Relaxed structures from a DFT study of these cases:
- (cyclopentadienyl)trimethoxohafnium adsorbed on amorphous MoO3 with 4.1 OH per nm² (a model of molybdenum's native oxide)
- the reaction O-H* + HfCp(OMe)3 → O-Hf(C5H5)(OMe)2* + MeOH (HfCp(OMe)3 = (cyclopentadienyl)trimethoxohafnium) on amorphous MoO3 with 4.1 OH per nm² (a model of molybdenum's native oxide)
- the reaction O-H* + HfCp(OMe)3 → O-Hf(OMe)3* + CpH (HfCp(OMe)3 = (cyclopentadienyl)trimethoxohafnium) on amorphous MoO3 with 4.1 OH per nm² (a model of molybdenum's native oxide)

They can include metastable forms and reference structures, such as a clean host or a free molecule. Learned potentials proposed many of the starting structures, and made any amorphous part.

A slab (C7H16HfMo24O77), relaxed in r2SCAN+rVV10 with the first 43 atoms held:
125
Lattice="13 0 0 -6.5 11.2583 0 0 0 35" pbc="T T F"
O -2.15 4.494 6
O -0.95 9.185 7.229
O 8.567 1.091 7.396
Mo -2.117 4.834 7.626
O -1.539 6.527 7.747
O 6.435 5.624 7.984
O 9.152 5.327 8.115
O -0.499 4.086 8.322
O 10.257 3.019 8.43
O 5.812 8.746 8.506
O 2.169 2.164 8.592
O 3.189 4.625 8.637
Mo -1.074 8.255 8.609
O 0.763 7.199 8.722
Mo 8.962 1.84 8.828
O 2.924 8.847 8.979
O 7.749 3.328 9.081
Mo 7.602 5.463 9.164
O -2.623 8.65 9.317
O 4.824 2.537 9.488
Mo 2.947 3.269 9.6
O 0.022 9.267 9.84
O 9.829 0.616 9.915
O -0.38 1.605 9.937
O 7.693 7.056 9.885
Mo 1.635 8.255 9.87
Mo -0.29 3.282 9.985
O -5.095 9.765 10.029
O 7.378 1.193 10.089
Mo 6.277 8.704 10.109
O -2.503 11.09 10.23
Mo 6.331 2.698 10.397
O 1.331 3.843 10.587
O 6.424 4.612 10.554
O -1.199 6.78 10.633
O 5.244 7.024 10.683
O 5.21 9.742 10.908
Mo -3.538 9.984 10.949
O 9.081 5.018 10.977
O -1.529 3.874 11.064
O 2.178 7.141 11.236
O 3.85 4.557 11.278
O 2.118 9.838 11.312
O 3.035 2.052 11.444
Mo 9.028 0.252 11.622
O 9.081 2.443 11.675
Mo 4.904 5.762 11.885
O -2.702 8.591 11.98
O 5.974 2.451 12.058
Mo 9.672 4.03 12.268
Mo -1.517 7.22 12.262
O 7.204 8.3 12.316
O -4.08 10.904 12.349
O 10.324 0.197 12.67
O 7.541 0.523 12.845
O 0.146 7.725 12.787
O -2.137 5.723 12.93
O 0.852 2.042 13.033
Mo 2.75 1.702 13.128
O 6.11 5.116 13.098
O 3.913 6.669 13.072
Mo 1.943 7.053 13.214
O 11.063 3.043 13.505
O 4.575 0.737 13.599
O 8.584 4.369 13.582
O 1.485 5.558 13.83
O 3.34 3.091 13.867
Mo 6.289 1.184 13.98
Mo 7.118 8.405 14.053
Mo -0.537 2.252 14.256
O -1.936 7.961 14.472
O 2.197 8.159 14.495
O 5.703 9.292 14.549
O 6.571 2.868 14.636
O 7.188 6.727 14.791
O -4.483 9.164 14.784
O 2.177 0.765 14.891
Mo 6.781 4.765 14.884
H -2.219 10.703 14.935
O 11.975 0.732 14.967
H 2.894 9.496 15.048
O 6.589 0.253 15.342
O 3.323 10.32 15.406
O -0.006 3.283 15.501
H -1.138 4.564 15.797
O 5.39 4.964 15.78
O -2.439 10.373 15.828
H 8.492 6.882 15.909
O -1.895 5.143 16.043
Mo -2.498 8.348 16.06
O 8.08 4.667 16.17
Mo 4.913 10.376 16.316
Mo -4.35 11.085 16.419
O -3.714 6.935 16.486
O -6.071 10.678 16.646
O -1.218 8.054 17.092
O 4.967 8.896 17.113
Mo 9.759 4.517 17.161
O 10.572 2.937 17.274
O -3.794 9.38 17.433
H 1.197 9.754 17.487
O 10.944 0.274 17.568
O 2.5 0.957 17.605
H -4.508 8.844 17.794
H -0.156 10.802 17.933
H 6.54 4.088 18.053
O 8.378 3.158 18.169
C 0.843 10.475 18.228
O 8.214 0.315 18.281
Hf 9.634 1.529 18.591
O 9.906 5.336 18.624
C 7.147 3.521 18.762
H 6.599 2.618 19.043
H 0.788 9.985 19.205
H 7.318 4.139 19.651
H -0.983 3.122 19.98
H 12.204 0.448 20.072
C 11.246 2.442 20.311
C 11.344 1.032 20.361
C 9.944 2.804 20.726
C 10.101 0.518 20.799
H 9.558 3.811 20.767
H 3.349 10.733 20.917
C 9.232 1.616 21.024
H 8.205 1.554 21.352

A slab (C3H14HfMo24O78), relaxed in r2SCAN+rVV10 with the first 43 atoms held:
120
Lattice="13 0 0 -6.5 11.2583 0 0 0 35" pbc="T T F"
O -2.15 4.494 6
O -0.95 9.185 7.228
O 8.567 1.091 7.396
Mo -2.117 4.834 7.626
O -1.539 6.527 7.747
O 6.435 5.624 7.984
O 9.152 5.327 8.115
O -0.499 4.086 8.322
O 10.257 3.019 8.43
O 5.812 8.746 8.506
O 2.169 2.164 8.592
O 3.189 4.625 8.637
Mo -1.074 8.255 8.609
O 0.763 7.199 8.722
Mo 8.962 1.84 8.828
O 2.924 8.847 8.979
O 7.749 3.328 9.081
Mo 7.602 5.463 9.164
O -2.623 8.65 9.317
O 4.824 2.537 9.488
Mo 2.947 3.269 9.6
O 0.022 9.267 9.84
O 9.829 0.616 9.915
O -0.38 1.605 9.936
O 7.693 7.056 9.885
Mo 1.635 8.255 9.87
Mo -0.29 3.282 9.985
O -5.095 9.765 10.029
O 7.378 1.193 10.089
Mo 6.277 8.704 10.109
O -2.503 11.09 10.23
Mo 6.331 2.698 10.397
O 1.331 3.843 10.587
O 6.424 4.612 10.554
O -1.199 6.78 10.633
O 5.244 7.024 10.683
O 5.21 9.742 10.908
Mo -3.538 9.984 10.949
O 9.081 5.018 10.977
O -1.529 3.874 11.064
O 2.178 7.141 11.236
O 3.85 4.557 11.278
O 2.118 9.838 11.312
O 3.013 2.058 11.461
Mo 9.012 0.262 11.629
O 9.045 2.432 11.676
Mo 4.912 5.765 11.885
O -2.688 8.58 12.01
O 6.007 2.449 12.066
Mo 9.661 4.02 12.266
Mo -1.538 7.165 12.261
O -4.062 10.924 12.341
O 7.18 8.359 12.366
O 10.321 0.197 12.654
O -2.073 5.579 12.819
O 0.106 7.693 12.827
O 7.548 0.533 12.962
O 0.827 2.176 13.013
O 6.177 5.191 13.086
O 3.935 6.681 13.059
Mo 2.698 1.75 13.157
Mo 1.961 7.121 13.202
O 11.029 3.034 13.467
O 4.621 0.847 13.571
O 8.614 4.384 13.622
O 3.326 3.145 13.853
O 1.6 5.644 13.919
Mo 6.274 1.258 14.026
Mo 7.233 8.469 14.107
Mo -0.517 2.431 14.279
O -2.11 7.349 14.404
O 2.301 8.331 14.36
O 6.549 2.942 14.62
O -4.362 9.284 14.638
O 7.412 6.75 14.818
O 5.8 9.285 14.755
H -2.416 9.561 14.776
O 2.13 0.864 14.905
Mo 6.85 4.906 14.874
H 3.051 9.648 14.948
O 12.097 0.923 15.048
O 3.495 10.452 15.326
O 0.004 3.567 15.447
O -1.718 9.481 15.449
O 6.449 0.359 15.524
O 5.415 5.135 15.691
O 0.176 7.239 15.793
Mo -1.464 7.507 16
H 3.865 3.277 16.18
O 8.037 4.647 16.293
H 8.881 7.101 16.309
H -0.697 4.895 16.357
Mo 5.012 10.453 16.365
O 10.368 3.154 16.485
Mo 1.976 0.37 16.662
O 4.077 1.291 16.696
O -1.396 5.505 16.704
O -6.058 10.635 16.679
O -3.333 6.77 16.77
C 4.269 2.67 16.989
Mo 9.793 4.671 17.044
Hf -1.42 10.832 17.045
H 5.336 2.875 17.102
H 10.925 1.481 17.16
O 4.789 9.125 17.351
O 11.025 0.57 17.507
O -3.4 10.448 17.48
O 1.556 1.675 17.641
O -1.2 8.702 17.632
H 3.75 2.921 17.917
H 0.668 8.245 18.416
O 6.245 0.03 18.474
H 8.248 0.464 18.648
O 9.624 4.51 18.701
C -0.389 8.164 18.683
H -0.638 7.115 18.855
C 7.378 0.247 19.274
H -0.592 8.729 19.593
H 7.201 1.092 19.943
H 1.095 10.62 19.878

A slab (C3H14HfMo24O78), relaxed in r2SCAN+rVV10 with the first 43 atoms held:
120
Lattice="13 0 0 -6.5 11.2583 0 0 0 35" pbc="T T F"
O -2.15 4.494 6
O -0.95 9.185 7.228
O 8.567 1.091 7.396
Mo -2.117 4.834 7.626
O -1.539 6.527 7.747
O 6.435 5.624 7.984
O 9.152 5.327 8.115
O -0.499 4.086 8.322
O 10.257 3.019 8.43
O 5.812 8.746 8.506
O 2.169 2.164 8.592
O 3.189 4.625 8.637
Mo -1.074 8.255 8.609
O 0.763 7.199 8.722
Mo 8.962 1.84 8.828
O 2.924 8.847 8.979
O 7.749 3.328 9.081
Mo 7.602 5.463 9.164
O -2.623 8.65 9.317
O 4.824 2.537 9.488
Mo 2.947 3.269 9.6
O 0.022 9.267 9.84
O 9.829 0.616 9.915
O -0.38 1.605 9.936
O 7.693 7.056 9.885
Mo 1.635 8.255 9.87
Mo -0.29 3.282 9.985
O -5.095 9.765 10.029
O 7.378 1.193 10.089
Mo 6.277 8.704 10.109
O -2.503 11.09 10.23
Mo 6.331 2.698 10.397
O 1.331 3.843 10.587
O 6.424 4.612 10.554
O -1.199 6.78 10.633
O 5.244 7.024 10.683
O 5.21 9.742 10.908
Mo -3.538 9.984 10.949
O 9.081 5.018 10.977
O -1.529 3.874 11.064
O 2.178 7.141 11.236
O 3.85 4.557 11.278
O 2.118 9.838 11.312
O 3.014 2.058 11.462
Mo 9.012 0.262 11.629
O 9.044 2.433 11.676
Mo 4.912 5.766 11.885
O -2.689 8.579 12.009
O 6.007 2.449 12.066
Mo 9.662 4.02 12.266
Mo -1.538 7.165 12.261
O -4.063 10.923 12.34
O 7.181 8.357 12.366
O 10.32 0.198 12.653
O -2.073 5.58 12.819
O 0.106 7.693 12.827
O 7.547 0.533 12.962
O 0.828 2.18 13.014
O 6.178 5.191 13.086
O 3.934 6.68 13.059
Mo 2.699 1.753 13.159
Mo 1.96 7.121 13.202
O 11.029 3.035 13.466
O 4.621 0.848 13.572
O 8.614 4.384 13.622
O 3.328 3.147 13.854
O 1.6 5.644 13.92
Mo 6.274 1.258 14.027
Mo 7.236 8.469 14.107
Mo -0.516 2.436 14.28
O -2.113 7.351 14.403
O 2.303 8.331 14.359
O 6.548 2.943 14.62
O -4.36 9.285 14.636
O 7.415 6.75 14.82
O 5.804 9.287 14.753
H -2.424 9.564 14.781
O 2.131 0.864 14.902
Mo 6.85 4.906 14.874
H 3.054 9.65 14.946
O 12.099 0.928 15.051
O 3.499 10.453 15.322
O 0.004 3.572 15.447
O -1.722 9.484 15.45
O 6.449 0.358 15.525
O 5.414 5.138 15.689
O 0.174 7.243 15.793
Mo -1.467 7.51 15.999
H 3.885 3.282 16.179
O 8.034 4.645 16.294
H 8.878 7.09 16.287
H -0.695 4.903 16.368
Mo 5.014 10.454 16.365
O 10.37 3.16 16.486
Mo 1.976 0.375 16.662
O 4.077 1.293 16.693
O -1.397 5.512 16.711
O -6.056 10.637 16.676
O -3.34 6.77 16.762
C 4.273 2.67 16.993
Mo 9.792 4.675 17.044
Hf -1.423 10.834 17.047
H 5.34 2.869 17.121
H 10.926 1.48 17.163
O 4.79 9.125 17.348
O 11.023 0.569 17.509
O -3.403 10.455 17.486
O 1.552 1.68 17.637
O -1.209 8.703 17.634
H 3.742 2.922 17.913
H 0.628 8.146 18.428
O 6.242 0.036 18.475
H 8.268 0.356 18.632
O 9.622 4.515 18.702
C -0.429 8.159 18.705
H -0.757 7.142 18.931
C 7.381 0.263 19.264
H -0.579 8.783 19.586
H 7.255 1.182 19.839
H 1.033 10.692 19.961
